Relaxed structures from a DFT study of the ligand transfer F* + HCOOH → HCOO* + HF, which hands HCOO to a top Hf atom (originally bonded to 5 F and 1 O) on amorphous HfO2 with 6.7 F per nm²

They can include metastable forms and reference structures, such as a clean host or a free molecule. Learned potentials proposed many of the starting structures, and made any amorphous part.

A slab (CF8H8Hf28O57), relaxed in r2SCAN+rVV10 with the first 49 atoms held:
102
Lattice="11.0452 0 0 -0.3012 10.8186 0 0 0 27.5" pbc="T T F"
H 3.936 6.808 6
O 4.147 7.473 6.655
H 0.503 1.544 7.021
H 2.618 3.776 7.005
O 1.034 0.885 7.479
O 1.971 3.436 7.627
H 6.892 8.544 7.691
O 1.544 9.102 7.869
O 9.528 8.735 8.066
Hf 3.057 7.979 8.209
H 4.377 10.627 8.22
O 2.018 6.307 8.3
O 4.565 9.685 8.312
O 6.901 8.257 8.61
Hf -0.088 9.996 8.559
O 10.165 4.413 8.75
Hf 2.333 1.742 8.914
O 4.261 1.958 8.916
Hf 1.026 4.792 8.981
H 6.879 6.044 8.958
O 9.872 0.572 9.287
O 6.962 5.309 9.578
O 7.571 2.533 9.751
Hf 8.725 8.243 9.782
O 1.72 0.124 9.932
Hf 5.617 9.168 10.042
O 1.548 3.061 10.13
Hf 8.717 4.309 10.109
O 3.958 7.954 10.117
Hf 5.618 2.347 10.356
O 9.403 6.454 10.389
O 10.53 9.066 10.431
O 5.564 0.263 10.567
Hf 8.797 1.012 10.78
O 7.66 9.826 10.836
O 0.983 5.385 10.872
O 5.046 4.194 10.951
O 6.887 7.56 10.973
O 9.74 2.813 11.215
Hf 6.206 5.764 11.69
O 1.466 8.172 11.661
Hf 0.733 10.249 11.7
Hf -0.152 6.857 11.828
Hf 0.517 3.438 11.92
O 7.726 4.499 11.956
O 4.279 2.079 12.061
O 6.846 1.814 12.203
Hf 3.387 7.977 12.179
O 5.192 9.052 12.168
O 9.958 0.186 12.262
O 0.989 1.502 12.349
O 4.184 6.149 12.361
O 10.292 5.045 12.61
O 2.792 10.204 12.589
Hf 5.14 0.308 12.665
Hf 7.385 8.712 12.735
Hf 4.026 3.968 12.797
O 9.412 8.12 12.798
O 2.041 4.13 13.181
O 6.86 6.841 13.388
O 6.672 10.443 13.527
Hf 7.383 3.166 13.622
O 5.771 4.377 13.646
O 0.427 9.9 13.716
O 0.397 6.863 13.929
Hf 10.751 1.078 13.991
O -0.036 3.157 14.243
O 2.962 8.103 14.229
O 8.82 1.794 14.316
O 3.778 2.798 14.535
O 4.432 0.172 14.61
Hf 10.286 5.133 14.592
Hf 10.136 8.612 14.749
Hf 2.218 10.114 14.744
O 8.295 4.746 14.76
O 7.907 8.68 14.885
O 1.55 1.198 15.029
O 6.449 1.857 15.127
Hf 1.907 3.338 15.124
Hf 7.867 0.181 15.183
Hf 7.504 6.625 15.244
O 9.577 10.521 15.338
O 3.289 5.247 15.397
Hf 1.889 6.871 15.402
O 9.492 6.827 15.619
F 5.483 7.199 15.716
O 0.829 5.04 15.847
Hf 4.625 1.706 15.937
O 0.944 8.632 15.86
F 5.221 3.7 16.633
F 2.954 10.724 16.675
Hf 4.63 5.621 16.773
F 2.848 2.698 16.87
F 6.734 10.61 16.904
F 6.783 5.699 16.96
F 3.167 7.175 17.041
O 5.156 1.395 18.047
H 3.595 10.242 18.025
F 4.231 5.375 18.611
O 4.171 10.227 18.843
C 5.18 0.487 18.879
H 5.83 0.553 19.754

A slab (CF8H8Hf28O57), relaxed in r2SCAN+rVV10 with the first 49 atoms held:
102
Lattice="11.0452 0 0 -0.3012 10.8186 0 0 0 27.5" pbc="T T F"
H 3.936 6.808 6
O 4.147 7.473 6.655
H 0.503 1.544 7.021
H 2.618 3.776 7.005
O 1.034 0.885 7.479
O 1.971 3.436 7.627
H 6.892 8.544 7.691
O 1.544 9.102 7.869
O 9.528 8.735 8.066
Hf 3.057 7.979 8.209
H 4.377 10.627 8.22
O 2.018 6.307 8.3
O 4.565 9.685 8.312
O 6.901 8.257 8.61
Hf -0.088 9.996 8.559
O 10.165 4.413 8.75
Hf 2.333 1.742 8.914
O 4.261 1.958 8.916
Hf 1.026 4.792 8.981
H 6.879 6.044 8.958
O 9.872 0.572 9.287
O 6.962 5.309 9.578
O 7.571 2.533 9.751
Hf 8.725 8.243 9.782
O 1.72 0.124 9.932
Hf 5.617 9.168 10.042
O 1.548 3.061 10.13
Hf 8.717 4.309 10.109
O 3.958 7.954 10.117
Hf 5.618 2.347 10.356
O 9.403 6.454 10.389
O 10.53 9.066 10.431
O 5.564 0.263 10.567
Hf 8.797 1.012 10.78
O 7.66 9.826 10.836
O 0.983 5.385 10.872
O 5.046 4.194 10.951
O 6.887 7.56 10.973
O 9.74 2.813 11.215
Hf 6.206 5.764 11.69
O 1.466 8.172 11.661
Hf 0.733 10.249 11.7
Hf -0.152 6.857 11.828
Hf 0.517 3.438 11.92
O 7.726 4.499 11.956
O 4.279 2.079 12.061
O 6.846 1.814 12.203
Hf 3.387 7.977 12.179
O 5.192 9.052 12.168
O 9.957 0.181 12.26
O 0.983 1.501 12.348
O 4.187 6.147 12.366
O 10.293 5.049 12.61
O 2.785 10.207 12.587
Hf 5.153 0.309 12.657
Hf 7.392 8.705 12.731
Hf 4.042 3.954 12.821
O 9.414 8.122 12.806
O 2.055 4.107 13.175
O 6.867 6.836 13.388
O 6.703 10.451 13.494
Hf 7.396 3.165 13.617
O 5.779 4.374 13.666
O 0.43 9.907 13.727
O 0.399 6.865 13.93
Hf 10.744 1.073 13.989
O -0.045 3.161 14.228
O 2.966 8.109 14.232
O 8.82 1.786 14.318
O 4.469 0.126 14.582
O 3.778 2.748 14.585
Hf 10.288 5.14 14.593
O 8.302 4.745 14.763
Hf 10.141 8.619 14.758
Hf 2.236 10.132 14.759
O 7.893 8.681 14.895
O 1.525 1.21 15.033
O 6.455 1.864 15.074
Hf 1.896 3.326 15.104
Hf 7.847 0.172 15.168
Hf 7.5 6.62 15.245
O 3.301 5.232 15.346
Hf 1.893 6.875 15.395
O 9.563 10.518 15.354
O 9.49 6.832 15.621
F 5.478 7.175 15.716
O 0.836 5.037 15.839
Hf 4.679 1.632 15.948
O 0.951 8.63 15.866
F 3.278 0.047 16.629
F 5.213 3.653 16.628
Hf 4.62 5.577 16.742
F 6.438 10.69 16.756
F 2.745 2.78 16.939
F 6.771 5.664 16.948
F 3.161 7.107 17.054
O 5.008 1.494 18.129
H 2.83 2.297 18.442
F 4.185 5.238 18.567
C 4.385 1.566 19.185
O 3.171 1.987 19.325
H 4.85 1.262 20.125

A slab (CF8H8Hf28O57), relaxed in r2SCAN+rVV10 with the first 49 atoms held:
102
Lattice="11.0452 0 0 -0.3012 10.8186 0 0 0 27.5" pbc="T T F"
H 3.936 6.808 6
O 4.147 7.473 6.655
H 0.503 1.544 7.021
H 2.618 3.776 7.005
O 1.034 0.885 7.479
O 1.971 3.436 7.627
H 6.892 8.544 7.691
O 1.544 9.102 7.869
O 9.528 8.735 8.066
Hf 3.057 7.979 8.209
H 4.377 10.627 8.22
O 2.018 6.307 8.3
O 4.565 9.685 8.312
O 6.901 8.257 8.61
Hf -0.088 9.996 8.559
O 10.165 4.413 8.75
Hf 2.333 1.742 8.914
O 4.261 1.958 8.916
Hf 1.026 4.792 8.981
H 6.879 6.044 8.958
O 9.872 0.572 9.287
O 6.962 5.309 9.578
O 7.571 2.533 9.751
Hf 8.725 8.243 9.782
O 1.72 0.124 9.932
Hf 5.617 9.168 10.042
O 1.548 3.061 10.13
Hf 8.717 4.309 10.109
O 3.958 7.954 10.117
Hf 5.618 2.347 10.356
O 9.403 6.454 10.389
O 10.53 9.066 10.431
O 5.564 0.263 10.567
Hf 8.797 1.012 10.78
O 7.66 9.826 10.836
O 0.983 5.385 10.872
O 5.046 4.194 10.951
O 6.887 7.56 10.973
O 9.74 2.813 11.215
Hf 6.206 5.764 11.69
O 1.466 8.172 11.661
Hf 0.733 10.249 11.7
Hf -0.152 6.857 11.828
Hf 0.517 3.438 11.92
O 7.726 4.499 11.956
O 4.279 2.079 12.061
O 6.846 1.814 12.203
Hf 3.387 7.977 12.179
O 5.192 9.052 12.168
O 9.957 0.187 12.261
O 0.989 1.504 12.343
O 4.188 6.149 12.363
O 10.288 5.048 12.608
O 2.792 10.2 12.581
Hf 5.139 0.301 12.658
Hf 7.382 8.719 12.737
Hf 4.025 3.965 12.797
O 9.412 8.124 12.799
O 2.041 4.133 13.178
O 6.86 6.843 13.394
O 6.669 10.441 13.534
Hf 7.37 3.16 13.627
O 5.767 4.374 13.653
O 0.435 9.905 13.718
O 0.395 6.865 13.926
Hf 10.752 1.083 13.984
O -0.043 3.163 14.233
O 2.964 8.104 14.234
O 8.816 1.801 14.321
O 3.774 2.792 14.532
O 4.446 0.144 14.588
Hf 10.28 5.132 14.589
Hf 10.137 8.619 14.745
O 8.291 4.74 14.768
Hf 2.223 10.117 14.765
O 7.91 8.682 14.889
O 1.544 1.216 15.017
Hf 1.901 3.34 15.115
Hf 7.879 0.194 15.194
O 6.438 1.833 15.185
Hf 7.509 6.633 15.244
O 9.588 10.526 15.322
O 3.293 5.256 15.38
Hf 1.877 6.876 15.396
O 9.494 6.828 15.615
O 0.827 5.042 15.84
F 5.5 7.233 15.75
Hf 4.551 1.655 15.941
O 0.945 8.634 15.861
F 3.265 0.022 16.63
F 5.238 3.713 16.617
Hf 4.613 5.654 16.756
F 2.853 2.732 16.87
F 6.778 5.666 16.945
F 7.01 10.666 17.022
F 3.15 7.153 17.057
H 6.702 3.192 17.482
O 5.292 1.395 17.995
O 7.117 2.689 18.22
C 6.344 1.699 18.552
F 4.277 5.337 18.598
H 6.708 1.142 19.416

A slab (CF7H7Hf28O57), relaxed in r2SCAN+rVV10 with the first 49 atoms held:
100
Lattice="11.0452 0 0 -0.3012 10.8186 0 0 0 27.5" pbc="T T F"
H 3.936 6.808 6
O 4.147 7.473 6.655
H 0.503 1.544 7.021
H 2.618 3.776 7.005
O 1.034 0.885 7.479
O 1.971 3.436 7.627
H 6.892 8.544 7.691
O 1.544 9.102 7.869
O 9.528 8.735 8.066
Hf 3.057 7.979 8.209
H 4.377 10.627 8.22
O 2.018 6.307 8.3
O 4.565 9.685 8.312
O 6.901 8.257 8.61
Hf -0.088 9.996 8.559
O 10.165 4.413 8.75
Hf 2.333 1.742 8.914
O 4.261 1.958 8.916
Hf 1.026 4.792 8.981
H 6.879 6.044 8.958
O 9.872 0.572 9.287
O 6.962 5.309 9.578
O 7.571 2.533 9.751
Hf 8.725 8.243 9.782
O 1.72 0.124 9.932
Hf 5.617 9.168 10.042
O 1.548 3.061 10.13
Hf 8.717 4.309 10.109
O 3.958 7.954 10.117
Hf 5.618 2.347 10.356
O 9.403 6.454 10.389
O 10.53 9.066 10.431
O 5.564 0.263 10.567
Hf 8.797 1.012 10.78
O 7.66 9.826 10.836
O 0.983 5.385 10.872
O 5.046 4.194 10.951
O 6.887 7.56 10.973
O 9.74 2.813 11.215
Hf 6.206 5.764 11.69
O 1.466 8.172 11.661
Hf 0.733 10.249 11.7
Hf -0.152 6.857 11.828
Hf 0.517 3.438 11.92
O 7.726 4.499 11.956
O 4.279 2.079 12.061
O 6.846 1.814 12.203
Hf 3.387 7.977 12.179
O 5.192 9.052 12.168
O 9.952 0.186 12.267
O 0.984 1.496 12.354
O 4.168 6.143 12.351
Hf 5.164 0.321 12.646
O 10.283 5.043 12.609
O 2.77 10.192 12.594
Hf 7.383 8.698 12.748
Hf 4.033 3.958 12.794
O 9.407 8.119 12.823
O 2.044 4.095 13.187
O 6.816 6.865 13.42
O 6.702 10.462 13.515
Hf 7.391 3.19 13.603
O 5.778 4.365 13.582
O 0.42 9.903 13.733
O 0.429 6.844 13.918
Hf 10.737 1.065 13.997
O -0.057 3.141 14.227
O 8.802 1.776 14.335
O 2.996 8.082 14.251
O 4.455 0.11 14.557
O 3.813 2.748 14.553
Hf 10.27 5.136 14.597
O 8.266 4.749 14.847
Hf 10.135 8.623 14.769
Hf 2.227 10.11 14.761
O 7.85 8.687 14.918
O 1.54 1.186 15.044
O 6.416 1.92 14.99
Hf 1.894 3.317 15.107
Hf 7.797 0.228 15.182
Hf 7.499 6.646 15.304
O 3.195 5.118 15.433
Hf 1.903 6.846 15.396
O 9.521 10.518 15.36
O 9.525 6.835 15.579
O 0.784 5.008 15.849
F 5.591 6.133 15.828
Hf 4.652 1.605 15.9
O 0.967 8.62 15.859
F 3.36 0.051 16.652
F 6.448 0.155 16.723
F 2.94 2.741 16.867
F 5.328 3.436 16.998
Hf 4.213 5.153 17.12
F 3.154 7.012 17.094
O 7.405 7.032 17.435
O 5.622 6.093 18.433
C 6.641 6.828 18.411
F 3.105 4.762 18.609
H 6.9 7.334 19.351
